Relaxed structures from a DFT study of the gas-phase reaction Al(CH3CH(CH3)O)(CH3)2 + Si(OH)(OSiH3)3 → Al(OSi(OSiH3)3)(CH3CH(CH3)O)(CH3) + CH4; second reactant: a molecular model of a lone silanol, surface modeled: silica

They can include metastable forms and fragments. Learned potentials proposed many of the starting structures.

The reactants' complex (1 Al, 5 C, 23 H, 5 O and 4 Si atoms, singlet), relaxed in ωB97X-D3(BJ):
38
pbc="F F F"
Al 0.521 -1.095 1.079
C 1.407 -2.812 0.743
H 2.435 -2.825 1.146
H 0.878 -3.653 1.228
H 1.48 -3.045 -0.333
C 0.086 -0.607 2.929
H 0.99 -0.49 3.551
H -0.474 0.342 2.993
H -0.531 -1.381 3.421
C 3.088 0.014 -1.008
H 2.676 -0.14 -2.015
H 3.262 -0.976 -0.556
H 4.06 0.522 -1.109
C 2.137 0.838 -0.14
H 1.989 1.822 -0.626
C 2.741 1.074 1.245
H 3.686 1.636 1.173
H 2.048 1.634 1.889
H 2.967 0.112 1.739
O 0.861 0.223 -0.043
O -1.258 -1.319 0.286
H -1.826 -2.015 0.637
Si -2.071 -0.069 -0.501
O -1.939 1.286 0.343
Si -0.938 2.603 0.367
H -0.208 2.741 -0.913
H -0.019 2.545 1.52
H -1.832 3.778 0.533
O -1.536 0.06 -2.003
Si -0.172 -0.118 -2.917
H 0.692 1.078 -2.822
H -0.652 -0.248 -4.317
H 0.547 -1.354 -2.537
O -3.601 -0.592 -0.479
Si -5.053 -0.015 -1.011
H -4.906 1.405 -1.418
H -5.501 -0.828 -2.167
H -6.034 -0.13 0.094
